Relaxed structures: Pm-3m LaAlO3(110) on P21/m Bi2In4S9(101)

4 cells of LaAlO3(110) on 1 of Bi2In4S9(101), with [001] along [010]; the film is strained by +4.0% and −4.6% in the plane and +0.0% along its normal. The learned potential PET-MAD placed the film on the substrate, for up to three pairs of terminations. DFT then relaxed up to 6 Å on each side of the interface, with the rest of the substrate held and the rest of the film rigid, and the same atoms of each slab alone.

The interface (28 Al, 12 Bi, 24 In, 28 La, 84 O and 54 S atoms), relaxed in r2SCAN+rVV10:
230
Lattice="3.9248 0 0 0 20.365 0 0 0 60.48" pbc="T T F"
Bi 1.002 9.015 7.296
S 2.965 10.296 8.39
S 2.941 0.693 8.814
S 1.013 7.141 8.949
S 2.94 14.178 8.902
S 0.971 17.403 9.048
In 0.978 19.785 9.617
Bi 0.978 12.884 10.22
In 2.932 16.349 10.317
S 0.979 3.593 10.463
In 2.959 8.151 10.561
In 2.94 2.071 11.113
S 0.992 9.54 11.382
S 0.979 14.905 11.783
S 0.98 0.344 11.927
S 2.948 6.341 12.275
S 2.944 12.096 12.321
S 2.943 17.48 12.579
In 0.981 4.58 12.8
S 2.944 3.056 13.553
In 0.981 18.754 13.585
In 0.981 10.615 13.677
Bi 2.944 14.169 13.861
In 2.944 7.15 14.715
S 2.944 9.582 14.963
S 2.944 20.077 14.971
S 0.981 12.778 15.116
S 0.981 5.741 15.263
S 0.981 17.09 15.63
Bi 0.981 1.898 15.927
Bi 2.944 18.334 16.97
S 2.944 3.141 17.267
S 2.944 14.491 17.634
S 2.944 7.454 17.781
S 0.981 0.154 17.926
S 0.981 10.65 17.934
In 0.981 13.081 18.182
Bi 0.981 6.063 19.036
In 2.944 9.617 19.22
In 2.944 1.478 19.312
S 0.981 17.175 19.344
In 2.944 15.572 20.091
S 0.981 2.764 20.274
S 0.981 8.127 20.597
S 0.981 13.865 20.641
S 2.944 19.988 21.107
S 2.944 5.36 21.15
S 2.944 10.723 21.473
In 0.981 18.281 21.657
In 0.981 12.01 22.436
S 2.944 16.677 22.404
In 0.981 3.871 22.528
Bi 2.944 7.425 22.711
In 2.944 0.406 23.565
S 2.944 2.838 23.814
S 2.944 13.333 23.822
S 0.981 6.034 23.967
S 0.981 19.362 24.114
S 0.981 10.347 24.481
Bi 0.981 15.519 24.778
Bi 2.944 11.59 25.82
S 2.944 16.762 26.117
S 2.944 7.747 26.484
S 2.944 0.71 26.631
S 0.981 3.906 26.784
S 0.981 13.776 26.776
In 0.981 6.337 27.032
Bi 0.981 19.684 27.887
In 2.944 2.873 28.07
S 0.981 10.431 28.194
In 2.944 15.099 28.162
In 2.939 8.923 28.943
S 0.978 16.348 29.096
S 0.963 1.433 29.419
S 1.004 7.209 29.423
S 2.907 18.853 29.786
S 2.893 13.24 30.102
S 3.079 4.1 30.562
In 0.938 11.416 30.607
S 2.907 9.9 31.297
In 1.075 17.321 31.335
Bi 2.845 0.466 31.432
In 1.346 5.79 31.377
In 2.821 13.939 32.563
S 0.894 19.412 32.605
S 3.05 16.367 32.725
S 3.396 6.588 32.897
S 0.872 12.518 33.164
Bi 3.338 3.842 33.591
S 1.506 1.978 33.754
O 1.626 4.759 34.986
O 1.608 9.868 35.111
O 1.607 14.954 35.102
O 1.654 19.933 35.243
La 3.569 10.933 35.75
La 3.583 0.605 35.878
O 3.548 3.283 36.008
La 3.562 15.958 36.008
Al 1.574 3.358 36.209
La 3.567 5.928 36.195
O 3.563 8.35 36.228
O 3.54 13.413 36.167
Al 1.601 8.566 36.3
Al 1.583 13.582 36.272
O 3.583 18.452 36.268
Al 1.612 18.626 36.391
O 1.603 6.966 37.201
O 1.583 12.011 37.187
O 1.59 1.894 37.271
O 1.613 17.079 37.272
O 1.576 4.459 37.631
O 1.578 14.57 37.743
O 1.587 9.483 37.79
O 1.591 19.651 37.822
Al 1.589 0.778 38.82
O 3.55 0.82 38.846
Al 1.588 5.872 38.819
O 3.55 5.9 38.772
Al 1.585 10.985 38.783
O 3.547 10.992 38.848
Al 1.59 16.033 38.829
O 3.553 16.059 38.841
La 3.543 3.284 38.852
La 3.549 8.501 38.903
La 3.544 13.495 38.856
La 3.554 18.589 38.901
O 1.585 2.171 40.058
O 1.585 7.229 40.07
O 1.583 12.336 40.059
O 1.587 17.423 40.079
O 1.587 4.698 40.243
O 1.584 9.802 40.284
O 1.59 14.891 40.286
O 1.585 20.009 40.311
La 3.546 0.79 41.512
Al 1.584 3.336 41.512
O 3.546 3.336 41.512
La 3.546 5.882 41.512
Al 1.584 8.427 41.512
O 3.546 8.427 41.512
La 3.546 10.973 41.512
Al 1.584 13.519 41.512
O 3.546 13.519 41.512
La 3.546 16.064 41.512
Al 1.584 18.61 41.512
O 3.546 18.61 41.512
O 1.584 2.063 42.847
O 1.584 4.609 42.847
O 1.584 7.154 42.847
O 1.584 9.7 42.847
O 1.584 12.246 42.847
O 1.584 14.791 42.847
O 1.584 17.337 42.847
O 1.584 19.883 42.847
Al 1.584 0.79 44.181
O 3.546 0.79 44.181
La 3.546 3.336 44.181
Al 1.584 5.882 44.181
O 3.546 5.882 44.181
La 3.546 8.427 44.181
Al 1.584 10.973 44.181
O 3.546 10.973 44.181
La 3.546 13.519 44.181
Al 1.584 16.064 44.181
O 3.546 16.064 44.181
La 3.546 18.61 44.181
O 1.584 2.063 45.516
O 1.584 4.609 45.516
O 1.584 7.154 45.516
O 1.584 9.7 45.516
O 1.584 12.246 45.516
O 1.584 14.791 45.516
O 1.584 17.337 45.516
O 1.584 19.883 45.516
La 3.546 0.79 46.85
Al 1.584 3.336 46.85
O 3.546 3.336 46.85
La 3.546 5.882 46.85
Al 1.584 8.427 46.85
O 3.546 8.427 46.85
La 3.546 10.973 46.85
Al 1.584 13.519 46.85
O 3.546 13.519 46.85
La 3.546 16.064 46.85
Al 1.584 18.61 46.85
O 3.546 18.61 46.85
O 1.585 4.711 48.076
O 1.585 9.802 48.076
O 1.585 14.893 48.076
O 1.585 19.985 48.076
O 1.586 2.149 48.276
O 1.586 7.24 48.276
O 1.586 12.331 48.276
O 1.586 17.422 48.276
Al 1.585 0.787 49.529
O 3.547 0.799 49.522
La 3.545 3.318 49.484
Al 1.585 5.878 49.529
O 3.547 5.89 49.522
La 3.545 8.409 49.484
Al 1.585 10.969 49.529
O 3.547 10.982 49.522
La 3.545 13.501 49.484
Al 1.585 16.061 49.529
O 3.547 16.073 49.522
La 3.545 18.592 49.484
O 1.586 4.427 50.612
O 1.586 9.518 50.612
O 1.586 14.61 50.612
O 1.586 19.701 50.612
O 1.584 1.887 51.079
O 1.584 6.979 51.079
O 1.584 12.07 51.079
O 1.584 17.161 51.079
Al 1.586 3.422 52.073
Al 1.586 8.513 52.073
Al 1.586 13.604 52.073
Al 1.586 18.695 52.073
O 3.546 3.202 52.196
O 3.546 8.293 52.196
O 3.546 13.384 52.196
O 3.546 18.476 52.196
La 3.547 0.678 52.298
La 3.547 5.769 52.298
La 3.547 10.86 52.298
La 3.547 15.951 52.298
O 1.583 4.817 53.214
O 1.583 9.909 53.214
O 1.583 15 53.214
O 1.583 20.091 53.214

The strained slab of Pm-3m LaAlO3(110) alone (28 Al, 28 La and 84 O atoms), relaxed in r2SCAN+rVV10:
140
Lattice="3.9248 0 0 0 20.365 0 0 0 32" pbc="T T F"
O 1.527 4.843 6.969
O 1.527 9.934 6.969
O 1.527 15.026 6.969
O 1.528 20.117 6.969
La 3.49 0.702 7.866
La 3.49 5.793 7.866
La 3.49 10.885 7.866
La 3.49 15.976 7.866
O 3.49 3.217 7.971
O 3.49 8.308 7.971
O 3.49 13.399 7.971
O 3.49 18.491 7.971
Al 1.527 3.443 8.096
Al 1.527 8.534 8.096
Al 1.527 13.625 8.096
Al 1.527 18.717 8.096
O 1.528 1.907 9.088
O 1.528 6.998 9.088
O 1.528 12.089 9.088
O 1.528 17.18 9.088
O 1.527 4.441 9.558
O 1.527 9.533 9.558
O 1.527 14.624 9.558
O 1.527 19.715 9.558
Al 1.527 0.801 10.643
O 3.49 0.815 10.641
Al 1.527 5.893 10.643
O 3.49 5.906 10.641
Al 1.527 10.984 10.643
O 3.49 10.997 10.641
Al 1.527 16.075 10.643
O 3.49 16.088 10.641
La 3.488 3.334 10.685
La 3.489 8.425 10.685
La 3.489 13.516 10.685
La 3.489 18.607 10.685
O 1.527 2.167 11.893
O 1.527 7.258 11.892
O 1.527 12.349 11.893
O 1.527 17.441 11.893
O 1.528 4.727 12.098
O 1.528 9.818 12.098
O 1.527 14.909 12.098
O 1.528 20.001 12.098
La 3.49 0.805 13.332
Al 1.527 3.351 13.332
O 3.49 3.351 13.332
La 3.49 5.896 13.332
Al 1.527 8.442 13.332
O 3.49 8.442 13.332
La 3.49 10.988 13.332
Al 1.527 13.533 13.332
O 3.49 13.533 13.332
La 3.49 16.079 13.332
Al 1.527 18.624 13.332
O 3.49 18.624 13.332
O 1.527 2.078 14.666
O 1.527 4.623 14.666
O 1.527 7.169 14.666
O 1.527 9.715 14.666
O 1.527 12.26 14.666
O 1.527 14.806 14.666
O 1.527 17.352 14.666
O 1.527 19.897 14.666
Al 1.527 0.805 16
O 3.49 0.805 16
La 3.49 3.351 16
Al 1.527 5.896 16
O 3.49 5.896 16
La 3.49 8.442 16
Al 1.527 10.988 16
O 3.49 10.988 16
La 3.49 13.533 16
Al 1.527 16.079 16
O 3.49 16.079 16
La 3.49 18.624 16
O 1.527 2.078 17.335
O 1.527 4.623 17.335
O 1.527 7.169 17.335
O 1.527 9.715 17.335
O 1.527 12.26 17.335
O 1.527 14.806 17.335
O 1.527 17.352 17.335
O 1.527 19.897 17.335
La 3.49 0.805 18.669
Al 1.527 3.351 18.669
O 3.49 3.351 18.669
La 3.49 5.896 18.669
Al 1.527 8.442 18.669
O 3.49 8.442 18.669
La 3.49 10.988 18.669
Al 1.527 13.533 18.669
O 3.49 13.533 18.669
La 3.49 16.079 18.669
Al 1.527 18.624 18.669
O 3.49 18.624 18.669
O 1.528 4.725 19.895
O 1.528 9.817 19.895
O 1.528 14.908 19.895
O 1.528 19.999 19.895
O 1.529 2.163 20.095
O 1.529 7.254 20.095
O 1.529 12.346 20.095
O 1.529 17.437 20.095
Al 1.529 0.801 21.349
O 3.49 0.814 21.341
La 3.488 3.333 21.303
Al 1.529 5.893 21.349
O 3.49 5.905 21.341
La 3.488 8.424 21.303
Al 1.529 10.984 21.349
O 3.49 10.996 21.341
La 3.488 13.515 21.303
Al 1.529 16.075 21.349
O 3.49 16.087 21.341
La 3.488 18.606 21.303
O 1.529 4.442 22.431
O 1.529 9.533 22.431
O 1.529 14.624 22.431
O 1.529 19.715 22.431
O 1.528 1.902 22.898
O 1.528 6.993 22.898
O 1.528 12.084 22.898
O 1.528 17.176 22.898
Al 1.53 3.436 23.892
Al 1.53 8.527 23.892
Al 1.53 13.619 23.892
Al 1.53 18.71 23.892
O 3.49 3.216 24.015
O 3.49 8.308 24.015
O 3.49 13.399 24.015
O 3.49 18.49 24.015
La 3.49 0.692 24.117
La 3.49 5.783 24.117
La 3.49 10.875 24.117
La 3.49 15.966 24.117
O 1.526 4.832 25.034
O 1.526 9.923 25.034
O 1.526 15.014 25.034
O 1.526 20.106 25.034
